Relaxed structures: amorphous SiO2/HfO2 with an oxide layer of 75% Ba and 25% Zr

Each slab has the added oxide between SiO2 below and HfO2 above. Learned potentials melted, quenched and relaxed it. DFT then relaxed only its middle, for up to 12 steps.

A slab (Ba6Hf24O106Si24Zr2), relaxed in r2SCAN:
162
Lattice="10.5 0 0 0 10.5 0 0 0 30" pbc="T T F"
O 6.974 1.133 5.429
O 4.211 0.313 5.609
O 9.504 0.503 5.619
O 8.792 3.213 5.619
O 1.548 0.157 5.653
Si 8.408 1.641 6.018
O 10.424 8.464 6.147
Si 5.689 0.572 6.279
Si 2.854 0.858 6.325
O 9.564 5.928 6.267
Si 0.152 10.073 6.312
O 3.076 2.492 6.4
O 7.142 5.053 6.545
Si 8.686 4.574 6.564
O 6.045 9.573 6.774
Si 9.586 7.378 7.044
O 8.088 7.968 7.143
O 4.683 4.481 7.162
O 5.433 1.809 7.316
Si 4.251 2.934 7.462
Si 5.97 5.375 7.609
O 8.391 1.663 7.652
O 5.741 6.997 7.688
Si 6.633 8.383 7.686
O 2.651 0.529 7.935
O 0.215 10.229 7.948
O 0.504 2.255 7.99
O 9.149 4.119 8.058
Si 9.465 2.589 8.454
Si 1.196 0.878 8.569
O 10.138 7.206 8.577
O 3.826 2.789 9.001
O 6.43 4.784 9.045
O 6.766 9.087 9.129
O 4.695 0.383 9.89
O 2.012 6.877 9.909
O 1.87 1.115 10.01
Si 3.525 1.525 10.017
O 9.464 2.209 10.015
Si 0.464 7.463 9.964
O 4.285 8.353 10.042
Si 5.487 9.457 10.181
O 0.614 9.028 10.467
Si 6.105 5.356 10.552
O 4.547 5.89 10.742
O 7.198 6.55 10.735
Si 3.434 7.146 10.721
O 9.961 6.72 11.007
Si 9.837 1.983 11.577
O 3.498 2.079 11.553
O 6.446 4.221 11.692
Si 8.499 6.771 11.7
O 6.091 9.497 11.662
O 9.855 0.372 11.939
Si 0.602 9.777 11.934
O 0.78 2.549 12.059
O 2.959 7.491 12.229
O 1.887 0.161 12.383
O 8.661 2.762 12.353
O 8.289 8.184 12.447
Si 2.17 1.781 12.53
O 8.516 5.45 12.684
Si 7.693 4.016 12.794
O 0.579 8.578 13.023
Si 6.88 8.912 13.012
Si 1.841 7.616 13.504
O 6.093 7.744 13.768
Ba 5.236 1.658 14.033
O 2.655 2.186 13.966
O 1.429 6.165 13.97
O 7.105 10.17 13.983
Ba 4.414 5.985 14.225
O 7.246 3.698 14.264
O 2.677 8.385 14.664
Ba 9.279 0.713 15.24
Ba 9.47 5.95 15.194
O 4.912 4.009 15.496
O 9.184 8.627 15.981
Ba 2.426 3.321 16.252
Ba 6.423 8.573 16.353
O 0.542 1.745 16.696
O 4.716 1.812 16.65
Zr 2.644 8.341 16.704
O 7.565 1.901 16.813
Zr 6.156 3.357 16.838
O 7.626 6.147 16.836
O 4.056 6.876 16.809
O 0.724 7.064 16.899
Si 10.234 8.403 17.159
O 0.9 9.538 17.303
O 3.714 9.855 17.29
Hf 4.375 0.916 18.438
O 5.868 4.887 18.401
Hf 0.526 1.113 18.527
O 2.45 4.964 18.519
O 6.19 10.276 18.502
O 9.283 10.391 18.5
O 2.543 1.97 18.643
O 9.522 7.818 18.555
O 9.603 5.215 18.686
O 5.944 2.362 18.757
O 9.446 2.414 18.763
Hf 7.727 6.209 18.789
O 6.006 7.507 18.753
O 2.516 7.6 18.767
Hf 7.737 1.162 18.919
Hf 4.25 6.276 18.857
Hf 0.834 6.2 19.049
O 0.867 10.038 20.033
O 4.14 10.039 20.068
Hf 2.509 3.478 20.164
Hf 9.521 3.739 20.225
Hf 6.014 8.966 20.166
Hf 9.436 9.07 20.21
Hf 5.892 3.694 20.265
O 4.194 4.829 20.349
O 7.665 4.787 20.269
Hf 2.501 8.916 20.3
O 0.834 4.779 20.484
O 7.727 10.132 20.483
O 0.755 2.275 20.575
O 0.708 7.515 20.643
O 4.265 7.522 20.636
O 7.847 7.582 20.551
O 4.236 2.296 20.662
O 7.718 2.301 20.662
O 2.493 3.428 22.303
O 6.005 3.425 22.306
O 9.501 3.427 22.306
O 2.497 8.675 22.298
O 6.005 8.675 22.3
O 9.5 8.676 22.299
O 2.495 0.898 22.498
O 6.001 0.898 22.495
O 9.498 0.899 22.5
O 2.499 6.147 22.498
O 5.997 6.146 22.494
O 9.496 6.146 22.499
Hf 0.747 2.014 22.79
Hf 4.248 2.012 22.782
Hf 7.75 2.016 22.787
Hf 0.747 7.261 22.78
Hf 4.249 7.262 22.783
Hf 7.748 7.264 22.781
Hf 2.496 4.676 23.89
Hf 5.998 4.678 23.889
Hf 9.497 4.676 23.892
Hf 2.497 9.923 23.885
Hf 6 9.927 23.885
Hf 9.498 9.924 23.886
O 0.747 0.569 24.316
O 4.248 0.571 24.308
O 7.747 0.573 24.314
O 0.749 3.38 24.266
O 4.245 3.381 24.254
O 7.753 3.381 24.264
O 0.746 5.823 24.313
O 4.249 5.823 24.316
O 7.744 5.825 24.313
O 0.75 8.627 24.255
O 4.249 8.63 24.253
O 7.751 8.63 24.256

A slab (Ba6Hf24O106Si24Zr2), relaxed in r2SCAN:
162
Lattice="10.5 0 0 0 10.5 0 0 0 30" pbc="T T F"
O 3.003 5.303 5.401
O 2.218 7.992 5.434
O 0.328 6.162 5.633
O 0.389 10.054 5.671
Si 1.937 6.441 5.939
O 3.007 0.001 5.963
O 3.948 2.685 5.954
O 8.006 0.011 6.092
Si 4.059 4.326 6.246
O 5.602 4.932 6.181
O 9.13 8.247 6.16
Si 1.809 9.397 6.196
O 8.254 5.712 6.398
Si 9.542 6.713 6.512
Si 9.46 9.825 6.455
Si 3.913 1.186 6.673
O 5.473 0.71 6.829
Si 6.841 5.403 7.178
Si 6.946 0.243 7.335
O 2.064 6.485 7.564
O 3.537 4.511 7.727
O 1.465 8.93 7.759
O 9.767 10.467 7.945
O 6.519 6.773 8.001
O 10.076 6.903 8.038
O 3.166 1.264 8.118
O 7.048 4.171 8.233
O 6.835 9.361 8.205
O 7.665 1.368 8.286
Si 1.074 7.456 8.399
Si 9.141 1.09 8.961
Si 6.793 7.977 9.06
O 10.055 2.446 9.196
Si 2.971 4.482 9.2
O 1.345 4.4 9.317
Si 3.856 1.529 9.644
O 9.142 4.816 9.57
Si 7.544 4.449 9.772
O 5.489 1.276 9.87
Si 10.41 3.868 9.869
O 3.477 5.846 9.922
O 3.541 3.135 9.975
O 0.986 7.565 9.993
O 8.111 7.724 9.971
O 5.473 7.904 9.954
O 8.375 0.613 10.383
O 7.489 3.009 10.442
Si 6.966 1.511 10.616
Si 4.254 7.116 10.643
O 3.076 0.569 10.655
O 6.728 5.463 10.717
O 3.278 8.356 10.832
O 0.116 3.747 11.487
Si 8.5 7.221 11.493
Si 0.843 8.022 11.579
Si 3.054 9.758 11.68
O 9.719 8.214 11.899
O 1.441 9.509 11.949
O 9.063 5.755 11.995
O 4.676 6.367 12.021
O 6.709 1.497 12.245
O 7.143 7.28 12.386
Ba 2.528 4.601 12.516
Si 6.19 5.821 12.457
O 1.407 6.882 12.539
O 6.108 4.12 12.724
Si 9.684 4.433 12.683
O 4.083 9.908 12.856
O 8.571 3.329 13.085
Si 7.011 2.847 13.205
Ba 6.37 9.681 13.945
O 0.065 4.716 13.974
O 5.959 6.093 14.126
O 6.835 2.299 14.694
O 3.002 5.255 14.821
Ba 0.374 7.137 14.977
Zr 4.555 6.39 15.42
O 8.316 8.559 15.468
O 3.295 8.1 15.728
O 1.554 2.572 16.139
Ba 9.522 3.514 16.156
Zr 2.456 4.204 16.535
O 5.635 7.93 16.48
O 4.809 10.424 16.498
Ba 5.407 2.445 16.675
Si 4.298 8.915 16.73
O 4.582 5.049 16.901
O 1.002 5.387 16.957
O 8.322 5.982 17.034
Hf 7.717 7.878 17.129
Ba 1.268 0.17 17.792
O 3.629 9.003 18.234
O 9.198 8.963 18.262
O 9.64 1.35 18.604
O 2.863 3.954 18.561
O 6.572 9.275 18.649
O 3.358 1.34 18.67
O 9.914 4.039 18.692
O 6.514 4.058 18.661
O 6.507 1.322 18.77
O 6.463 6.631 18.796
O 2.965 6.463 18.861
Hf 4.752 5.308 19.044
O 9.993 6.542 18.997
Hf 4.841 0.059 19.123
Hf 1.138 5.341 19.129
Hf 8.236 5.316 19.082
Hf 8.186 0.048 19.178
O 1.249 9.011 19.87
Hf 9.991 2.631 20.242
Hf 2.944 7.945 20.227
Hf 2.906 2.596 20.253
Hf 6.498 2.759 20.318
Hf 6.473 7.959 20.349
Hf 10.01 8.044 20.268
O 4.678 3.831 20.409
O 8.229 3.84 20.547
O 1.218 3.874 20.497
O 4.695 9.124 20.537
O 1.226 1.391 20.662
O 4.775 6.584 20.715
O 8.15 6.605 20.726
O 8.268 9.17 20.658
O 4.789 1.316 20.774
O 8.214 1.34 20.779
O 1.27 6.643 20.785
O 2.981 2.5 22.416
O 6.478 2.501 22.412
O 9.979 2.502 22.413
O 2.981 7.748 22.399
O 9.988 7.748 22.397
O 6.484 7.751 22.398
O 2.984 5.218 22.599
O 6.483 5.221 22.591
O 9.983 5.22 22.597
O 2.982 10.473 22.603
O 6.481 10.475 22.607
O 9.984 10.474 22.601
Hf 1.233 1.089 22.895
Hf 4.732 1.09 22.899
Hf 8.233 1.09 22.896
Hf 1.234 6.335 22.879
Hf 4.733 6.337 22.878
Hf 8.233 6.339 22.877
Hf 2.983 3.753 23.997
Hf 6.482 3.756 23.992
Hf 9.981 3.754 23.995
Hf 2.982 8.997 23.987
Hf 6.483 8.999 23.989
Hf 9.985 8.997 23.985
O 1.228 2.455 24.37
O 4.734 2.458 24.373
O 8.23 2.46 24.368
O 1.233 4.898 24.413
O 4.734 4.902 24.413
O 8.23 4.904 24.411
O 1.232 7.699 24.355
O 4.736 7.705 24.35
O 8.235 7.706 24.35
O 1.233 10.142 24.417
O 4.729 10.145 24.422
O 8.236 10.146 24.417

A slab (Ba6Hf24O106Si24Zr2), relaxed in r2SCAN:
162
Lattice="10.5 0 0 0 10.5 0 0 0 29" pbc="T T F"
O 5.545 3.432 5.117
O 0.218 3.483 5.112
O 0.972 0.906 5.249
O 7.656 1.917 5.186
O 2.867 2.865 5.151
O 0.403 8.743 5.306
O 8.999 10.304 5.306
O 10.279 6.094 5.423
O 8.203 4.44 5.522
Si 1.363 2.436 5.639
Si 7.058 3.302 5.734
O 2.228 7.192 5.835
Si 0.024 10.211 5.827
Si 9.795 4.607 5.873
Si 4.264 2.882 5.997
Si 0.621 7.326 6.046
O 6.435 10.212 6.047
Si 7.805 0.562 6.051
O 4.045 9.175 6.296
O 4.459 1.349 6.525
Si 3.308 7.849 6.844
Si 5.028 10.358 6.829
O 4.31 6.599 7.134
O 1.403 2.57 7.261
O 6.815 3.069 7.305
O 4.238 3.925 7.254
O 10.083 4.404 7.484
O 0.079 10.281 7.465
O 8.265 0.832 7.596
O 0.199 7.421 7.631
O 2.075 5.135 7.666
Si 3.682 5.298 7.888
Si 1.043 3.939 8.061
O 2.537 8.238 8.233
O 5.268 10.115 8.408
Si 9.358 0.05 8.517
Si 6.549 3.205 8.849
Si 1.116 7.903 8.865
O 6.343 4.8 9.168
O 8.643 9.209 9.195
O 5.32 2.232 9.252
O 3.795 5.548 9.482
O 9.935 1.064 9.616
O 1.071 3.658 9.639
Si 5.365 0.649 9.744
O 7.874 2.905 9.702
O 0.697 9.163 9.832
O 1.156 6.88 10.156
O 7.295 7.046 10.18
O 6.86 0.553 10.369
Si 6.766 5.567 10.53
Si 8.227 8.367 10.531
O 4.308 0.273 10.868
Si 3.874 5.023 10.999
Si 1.626 3.243 11.091
O 3.288 3.485 11.059
Si 10.133 1.366 11.174
Si 0.643 8.134 11.154
Si 8.09 3.194 11.275
O 1.252 1.658 11.443
O 5.396 5.464 11.441
O 9.537 7.874 11.413
O 9.638 2.874 11.54
O 7.83 4.791 11.482
O 7.322 9.119 11.624
Ba 4.328 8.341 11.744
Si 7.383 0.399 11.934
O 9.139 0.379 12.012
O 3.047 5.902 12.081
O 7.254 2.203 12.218
O 1.141 4.177 12.303
O 1.556 8.596 12.346
O 6.575 0.161 13.336
Ba 3.73 1.462 13.293
Si 2.164 5.085 13.26
O 3.103 4.036 14.01
O 1.193 6.058 14.049
O 5.428 7.737 13.982
Ba 7.91 8.128 14.067
O 5.299 2.212 14.919
Ba 1.094 8.354 14.947
Ba 10.079 4.33 15.081
Ba 5.432 4.73 15.117
Zr 6.983 1.303 15.151
O 8.105 2.833 15.605
O 8.339 6.166 15.553
O 3.329 9.672 15.62
O 8.037 10.057 15.636
Zr 4.697 8.19 15.744
O 3.464 6.671 15.799
O 6.458 7.938 17.009
O 6.75 1.19 17.282
O 1.566 1.23 17.392
O 1.571 4.599 17.37
O 6.799 4.611 17.407
O 1.531 8.125 17.4
O 4.099 4.553 17.507
O 9.345 4.589 17.517
Hf 8.059 6.348 17.518
O 9.219 8.179 17.473
O 4.045 1.216 17.563
O 9.293 1.161 17.577
Hf 8.13 9.956 17.651
Hf 8.042 2.915 17.777
Hf 2.803 6.331 17.77
O 3.993 8.222 17.771
Hf 2.804 10.006 17.794
Hf 2.777 2.896 17.915
Hf 5.445 1.132 18.992
Hf 0.204 1.151 19.015
Hf 5.489 4.644 19.013
Hf 0.203 4.671 19.025
Hf 0.16 8.131 18.978
Hf 5.519 8.095 19.047
O 6.601 9.832 19.021
O 6.632 6.424 19.143
O 6.594 2.857 19.229
O 1.347 6.389 19.222
O 1.335 9.908 19.193
O 1.362 2.913 19.321
O 4.088 6.325 19.43
O 9.333 6.391 19.379
O 9.338 9.888 19.44
O 4.074 2.905 19.491
O 9.327 2.914 19.456
O 4.071 9.999 19.479
O 5.23 1.148 21.125
O 10.481 1.149 21.127
O 10.483 4.65 21.128
O 5.232 4.65 21.128
O 5.232 8.148 21.128
O 10.482 8.149 21.127
O 2.703 1.147 21.322
O 7.954 1.146 21.321
O 2.703 4.645 21.322
O 7.954 4.646 21.323
O 2.704 8.144 21.323
O 7.953 8.146 21.323
Hf 3.817 2.896 21.61
Hf 9.069 2.895 21.611
Hf 3.818 6.396 21.612
Hf 9.068 6.397 21.611
Hf 3.817 9.896 21.61
Hf 9.067 9.896 21.61
Hf 1.231 1.145 22.711
Hf 6.481 1.145 22.711
Hf 1.232 4.644 22.713
Hf 6.482 4.644 22.712
Hf 1.232 8.143 22.712
Hf 6.482 8.144 22.711
O 2.377 2.894 23.136
O 5.186 2.898 23.083
O 7.627 2.894 23.135
O 10.435 2.898 23.085
O 2.376 6.392 23.135
O 5.185 6.399 23.086
O 7.626 6.394 23.134
O 10.435 6.4 23.087
O 2.377 9.894 23.133
O 5.185 9.9 23.083
O 7.627 9.894 23.133
O 10.436 9.898 23.084

A slab (Ba6Hf24O106Si24Zr2), relaxed in r2SCAN:
162
Lattice="10.5 0 0 0 10.5 0 0 0 30" pbc="T T F"
O 1.528 5.65 5.456
O 10.086 7.745 5.555
O 7.409 8.107 5.644
O 4.692 8.739 5.597
O 2.846 0.21 5.705
O 0.362 1.265 5.731
O 2.357 2.89 5.657
O 3.949 4.829 6.081
Si 0.961 7.053 6.138
O 2.122 8.178 6.076
O 8.904 10.155 6.125
Si 1.901 1.433 6.219
Si 2.369 4.428 6.211
Si 8.849 8.543 6.277
Si 3.306 9.261 6.303
O 8.444 2.309 6.357
O 6.804 4.389 6.37
Si 5.981 8.136 6.407
Si 9.491 1.085 6.577
Si 5.364 5.053 6.851
O 5.612 6.641 6.891
Si 8.04 3.655 7.18
O 9.398 4.539 7.432
O 1.598 4.3 7.667
O 0.579 6.617 7.655
O 6.166 9.104 7.715
O 1.927 1.31 7.852
O 8.875 8.168 7.851
O 3.611 9.394 7.903
O 9.86 1.13 8.164
Si 0.256 5.11 8.17
O 5.057 4.369 8.282
O 7.438 3.297 8.657
Si 4.966 9.235 8.794
Si 0.757 1.27 8.969
Si 9.627 7.33 9.101
Si 6.111 3.946 9.41
O 10.154 5.673 9.55
O 4.97 7.822 9.662
O 0.297 8.225 9.718
O 5.08 0.002 9.831
O 0.941 2.692 9.805
O 8.303 7.238 10.01
O 0.603 0.193 10.159
O 5.549 2.671 10.17
O 6.338 5.339 10.256
Si 4.782 1.369 10.712
O 3.166 1.587 10.671
O 3.013 4.217 10.771
Si 5.632 6.783 10.77
Si 2.146 2.846 10.938
Si 0.259 9.287 10.971
Si 8.256 7.694 11.582
O 9.195 9.078 11.587
O 4.417 6.263 11.72
O 6.582 7.758 11.68
Ba 9.051 4.045 11.752
O 1.347 9.022 12.074
Si 3.667 4.868 12.156
O 5.247 1.221 12.251
O 1.442 2.872 12.379
O 8.767 6.57 12.561
O 4.593 3.742 12.832
Ba 3.811 9.309 12.815
O 7.097 3.097 13.054
O 2.423 5.24 13.108
Si 5.639 2.522 13.33
Si 1.452 3.973 13.707
O 10.466 4.566 13.682
Ba 0.382 7.26 14.038
O 2.888 8.027 14.55
O 5.309 1.948 14.79
O 2.134 3.387 14.978
Ba 7.93 4.763 15.267
O 3.398 10.445 15.585
Si 2.679 8.972 15.849
O 9.213 0.957 15.878
O 6.017 6.431 16.034
O 1.049 9.017 16.099
O 8.824 7.312 16.318
O 0.95 6.106 16.421
O 6.485 9.935 16.424
Hf 5.116 0.766 16.534
Ba 1.027 1.606 16.471
O 9.747 3.939 16.604
Ba 3.591 5.614 16.675
O 3.452 8.306 17.073
Hf 8.09 0.466 17.227
Si 0.287 4.878 17.339
O 6.567 2.111 17.378
Zr 6.979 7.314 17.406
Zr 10.468 7.839 17.439
O 1.378 3.793 17.975
O 7.522 5.458 18.08
O 9.001 9.237 18.051
O 10.126 5.96 18.447
O 2.116 0.189 18.498
O 4.81 0.216 18.53
O 5.158 7.491 18.747
Hf 6.743 3.729 18.817
O 4.976 4.57 18.791
O 1.479 8.294 18.93
Hf 3.497 8.901 19
O 8.708 0.943 19.099
O 2.273 5.758 19.087
O 7.676 7.564 19.554
O 8.681 3.799 19.67
Hf 1.914 3.93 19.945
Hf 8.748 5.908 20.067
Hf 8.677 9.238 20.111
O 3.237 2.242 20.152
Hf 4.906 6.091 20.229
Hf 1.665 0.735 20.274
Hf 4.993 1.151 20.35
O 6.608 2.328 20.317
O 0.461 2.391 20.305
Hf 1.447 6.923 20.438
O 9.97 7.616 20.509
Hf 8.941 2.098 20.592
O 3.409 7.598 20.609
O 6.791 5.198 20.73
O 0.275 5.061 20.831
O 3.466 10.214 20.814
O 6.984 10.103 20.851
O 10.387 10.285 20.853
O 3.466 4.826 20.966
O 1.694 0.985 22.473
O 5.194 0.984 22.474
O 8.697 0.986 22.474
O 1.696 6.233 22.472
O 5.195 6.234 22.469
O 8.695 6.236 22.472
O 1.699 3.708 22.668
O 5.197 3.707 22.669
O 8.697 3.709 22.667
O 1.701 8.959 22.67
O 5.197 8.957 22.67
O 8.697 8.959 22.669
Hf 3.448 4.822 22.956
Hf 6.947 4.823 22.955
Hf 10.448 4.822 22.954
Hf 3.45 10.072 22.959
Hf 6.947 10.073 22.959
Hf 10.449 10.072 22.957
Hf 1.698 2.236 24.057
Hf 5.198 2.237 24.059
Hf 8.698 2.237 24.057
Hf 1.699 7.486 24.056
Hf 5.197 7.485 24.056
Hf 8.696 7.486 24.056
O 3.445 0.944 24.429
O 6.947 0.944 24.429
O 10.448 0.94 24.429
O 3.449 6.194 24.426
O 6.946 6.193 24.426
O 10.446 6.19 24.427
O 3.448 3.385 24.486
O 6.948 3.384 24.483
O 10.448 3.382 24.48
O 3.448 8.634 24.488
O 6.947 8.634 24.485
O 10.448 8.63 24.48

A slab (Ba6Hf24O106Si24Zr2), relaxed in r2SCAN:
162
Lattice="10.5 0 0 0 10.5 0 0 0 30" pbc="T T F"
O 2.196 9.582 5.475
O 3.457 1.497 5.614
O 4.907 9.695 5.633
O 2.229 6.995 5.76
O 3.56 4.339 5.857
O 10.252 8.343 5.99
Si 3.481 10.419 6.045
Si 1.383 8.343 6.194
O 7.583 8.795 6.245
Si 3.714 2.834 6.544
Si 2.72 5.62 6.524
Si 6.082 9.27 6.71
O 9.355 0.16 6.83
O 10.402 2.577 6.755
O 1.267 4.969 6.844
Si 9.071 9.065 6.901
O 5.261 2.635 7.064
O 6.335 0.138 7.525
Si 0.986 3.529 7.518
Si 9.438 1.567 7.611
O 2.467 2.821 7.641
O 5.471 8.047 7.574
O 3.37 10.364 7.685
O 7.912 2.169 7.764
O 3.667 6.087 7.77
O 1.453 8.596 7.8
Si 6.341 1.71 7.88
O 9.073 8.654 8.49
Si 4.519 7.212 8.582
Si 2.511 9.425 8.703
O 0.241 3.894 8.892
O 10.253 1.353 9.005
O 9.43 6.233 9.23
O 3.45 8.221 9.293
O 6.213 2.014 9.483
Si 9.581 4.699 9.711
O 8.144 3.935 9.753
Si 8.91 7.668 9.758
O 1.78 10.307 9.815
O 5.136 6.463 9.865
O 7.34 7.551 10.005
Si 0.537 0.744 10.293
Si 7.144 2.893 10.511
Si 6.104 7.268 10.967
O 9.588 8.097 11.136
O 1.186 1.934 11.204
O 10.098 4.744 11.225
O 10.024 10.445 11.204
O 5.414 8.699 11.353
O 8.032 1.966 11.548
O 6.063 3.598 11.485
Ba 3.647 5.454 11.953
O 3.524 2.753 12.224
O 6.156 6.367 12.259
Si 9.339 9.391 12.259
O 7.702 9.243 12.428
O 5.645 0.55 12.53
Si 1.978 2.438 12.518
Si 6.081 9.497 12.622
Si 10.348 4.446 12.748
O 1.388 3.939 12.913
Zr 5.429 2.444 12.977
Si 8.569 1.857 13.1
O 1.95 7.038 13.061
O 9.489 3.214 13.342
O 9.272 0.451 13.424
O 10.119 8.561 13.494
O 10.136 5.822 13.586
O 1.778 1.481 13.811
Si 0.567 7.229 13.833
O 5.668 8.883 14.039
O 7.305 2.134 14.128
O 5.494 4.115 14.302
Ba 7.324 6.802 14.479
O 4.106 2.083 14.853
Si 2.692 1.264 15.182
Ba 3.459 7.505 15.279
O 0.773 7.344 15.431
O 2.898 10.207 15.418
Si 4.475 3.642 15.498
O 3.275 4.648 15.624
O 8.409 4.887 15.735
Ba 0.047 10.216 15.838
Zr 7.554 3.274 16.038
Ba 0.604 4.51 16.067
Ba 5.574 10.133 16.283
O 1.941 2.003 16.406
O 9.077 2.127 16.51
O 5.674 7.51 16.521
O 5.51 3.089 16.647
O 3.942 0.913 18.225
O 7.175 0.964 18.236
O 0.302 0.852 18.287
O 7.438 3.475 18.274
O 0.329 6.133 18.308
O 3.686 6.206 18.301
O 0.302 8.653 18.322
O 3.709 8.692 18.278
O 7.486 8.744 18.287
O 0.354 3.38 18.376
O 7.42 6.22 18.367
O 3.735 3.394 18.501
Hf 5.575 7.299 18.48
Hf 2.097 2.067 18.575
Hf 9.105 2.076 18.608
Hf 5.517 2.198 18.728
Hf 2.035 7.348 18.79
Hf 9.083 7.342 18.792
Hf 3.852 10.011 19.823
Hf 7.279 10.037 19.834
Hf 0.327 4.713 19.912
Hf 3.774 4.811 19.888
Hf 7.356 4.793 19.865
Hf 0.313 10.021 19.855
O 2.104 0.621 20.015
O 9.031 0.613 20.043
O 5.558 5.834 19.986
O 5.55 0.668 20.148
O 2.032 5.921 20.21
O 9.107 5.903 20.205
O 5.581 8.618 20.199
O 2.009 3.355 20.335
O 5.643 3.382 20.334
O 9.08 3.36 20.3
O 2.051 8.621 20.335
O 9.095 8.607 20.347
O 0.321 4.518 22.004
O 3.82 4.517 22.006
O 7.323 4.519 22.005
O 0.321 9.766 21.986
O 3.818 9.765 21.986
O 7.32 9.766 21.988
O 0.323 1.995 22.195
O 3.825 1.992 22.195
O 7.324 1.994 22.196
O 0.321 7.24 22.187
O 3.822 7.24 22.189
O 7.322 7.239 22.188
Hf 2.074 3.109 22.491
Hf 5.573 3.109 22.491
Hf 9.073 3.11 22.491
Hf 2.072 8.357 22.471
Hf 5.573 8.357 22.471
Hf 9.073 8.355 22.471
Hf 0.323 0.52 23.574
Hf 3.823 0.518 23.574
Hf 7.324 0.52 23.575
Hf 0.322 5.776 23.584
Hf 3.822 5.777 23.585
Hf 7.322 5.776 23.585
O 2.073 9.731 23.939
O 5.571 9.731 23.938
O 9.075 9.729 23.939
O 2.074 1.67 24.01
O 5.575 1.669 24.013
O 9.073 1.669 24.012
O 2.07 4.484 23.959
O 5.572 4.485 23.959
O 9.071 4.484 23.96
O 2.071 6.926 24.004
O 5.572 6.927 24.006
O 9.072 6.926 24.006

A slab (Ba6Hf24O106Si24Zr2), relaxed in r2SCAN:
162
Lattice="10.5 0 0 0 10.5 0 0 0 30" pbc="T T F"
O 2.8 1.732 5.409
O 3.78 4.45 5.503
O 2.109 9.531 5.642
O 5.702 6.305 5.757
O 2.849 6.98 5.834
Si 3.501 2.99 6.192
Si 4.111 5.93 6.153
O 8.087 7.658 6.228
Si 2.239 0.499 6.34
O 0.204 7.961 6.54
Si 1.842 8.138 6.483
O 8.111 5.045 6.63
Si 7.133 6.383 6.63
O 4.866 2.257 6.682
O 9.102 10.183 6.745
O 0.777 1.049 6.767
Si 9.228 8.556 6.997
O 8.94 2.442 7.055
Si 9.775 1.052 7.354
O 2.535 3.349 7.456
O 3.264 0.193 7.621
Si 8.142 3.76 7.655
O 4.159 5.885 7.777
O 6.579 3.515 7.933
O 2.259 8.384 8.052
Si 5.511 2.351 8.156
O 6.653 6.576 8.172
O 4.837 8.443 8.186
Si 3.508 9.333 8.515
Si 5.133 6.892 8.62
O 8.918 8.432 8.588
O 6.283 1.079 8.802
O 9.939 0.973 8.974
Si 2.794 3.078 9.025
O 4.367 2.756 9.225
O 8.663 4.085 9.166
O 1.958 1.749 9.437
O 2.159 4.258 9.976
Si 0.509 1.438 10.098
O 4.76 6.575 10.142
Si 8.339 8.577 10.114
O 3.527 9.652 10.079
Si 7.001 0.862 10.275
O 8.163 10.227 10.318
Si 7.759 3.906 10.539
O 6.819 8.163 10.464
O 6.245 4.508 10.632
O 10.483 2.869 10.674
O 7.605 2.289 10.805
O 9.268 7.474 10.977
O 0.759 0.321 11.234
O 5.7 0.518 11.19
Si 1.051 3.982 11.182
Si 5.369 5.654 11.403
Ba 2.403 7.194 11.351
Si 4.39 10.119 11.417
O 0.414 5.465 11.507
O 8.513 4.797 11.635
Si 9.409 6.111 11.929
Si 6.434 8.226 12.123
O 4.818 8.719 12.104
O 4.069 5.281 12.219
O 3.3 0.436 12.257
O 1.779 3.313 12.435
O 6.306 6.598 12.368
Si 1.721 10.464 12.539
O 1.66 8.939 12.924
O 7.354 9.169 12.937
O 9.279 6.461 13.46
O 1.363 0.953 13.758
Si 1.186 2.602 13.821
O 10.14 2.858 14.052
Ba 7.902 1.307 14.419
Ba 4.066 4.927 14.778
O 2.228 3.141 14.929
Si 9.169 6.448 15.128
O 5.878 3.115 15.305
Ba 3.856 1.071 15.626
O 8.443 7.828 15.581
O 8.312 5.183 15.72
O 0.19 6.403 15.66
O 5.946 10.058 15.791
Ba 0.48 9.036 16.185
Ba 0.179 3.862 16.427
O 8.783 10.448 16.538
Zr 6.9 3.989 16.735
Zr 7.323 9.123 16.699
O 5.407 5.56 16.846
O 1.82 0.596 16.855
O 8.442 2.561 16.867
Hf 8.887 1.163 18.303
O 6.289 2.709 18.358
O 7.427 7.821 18.364
O 0.14 2.277 18.486
O 3.319 7.425 18.508
O 3.538 2.198 18.575
O 0.016 7.535 18.621
O 10.448 10.258 18.638
O 6.976 10.457 18.581
O 3.256 4.936 18.654
O 7.152 5.137 18.681
Hf 4.974 6.12 18.715
O 3.676 10.206 18.702
Hf 1.795 0.951 18.782
O 10.453 5.025 18.766
Hf 5.202 1.089 19.123
Hf 8.795 6.356 19.111
Hf 1.676 6.304 19.155
O 8.579 2.473 19.947
O 5.35 7.727 20.015
Hf 6.916 3.663 20.149
Hf 3.553 8.812 20.125
Hf 7.081 8.975 20.145
Hf 3.417 3.542 20.173
Hf 10.435 3.516 20.164
Hf 10.475 8.965 20.191
O 1.711 2.458 20.383
O 5.173 4.972 20.472
O 1.76 7.71 20.523
O 1.755 10.2 20.537
O 5.208 2.408 20.616
O 8.738 7.678 20.554
O 8.742 10.206 20.61
O 8.719 4.945 20.664
O 1.704 4.965 20.673
O 5.319 10.188 20.66
O 3.484 3.809 22.288
O 6.984 3.808 22.29
O 10.484 3.81 22.291
O 3.485 9.058 22.288
O 6.984 9.059 22.289
O 10.483 9.06 22.288
O 3.484 1.085 22.484
O 6.985 1.086 22.486
O 10.484 1.087 22.485
O 3.484 6.336 22.486
O 6.986 6.335 22.485
O 10.485 6.338 22.482
Hf 1.734 5.224 22.773
Hf 5.234 5.224 22.773
Hf 8.735 5.223 22.773
Hf 1.733 10.474 22.77
Hf 5.234 10.473 22.773
Hf 8.733 10.474 22.773
Hf 3.485 2.559 23.872
Hf 6.984 2.561 23.874
Hf 10.485 2.559 23.874
Hf 3.485 7.809 23.873
Hf 6.986 7.808 23.872
Hf 10.485 7.808 23.871
O 1.737 3.854 24.245
O 5.23 3.854 24.246
O 8.731 3.855 24.248
O 1.733 9.104 24.244
O 5.234 9.103 24.246
O 8.733 9.104 24.246
O 1.734 1.413 24.296
O 5.234 1.413 24.297
O 8.735 1.415 24.298
O 1.733 6.663 24.298
O 5.235 6.663 24.298
O 8.737 6.663 24.298
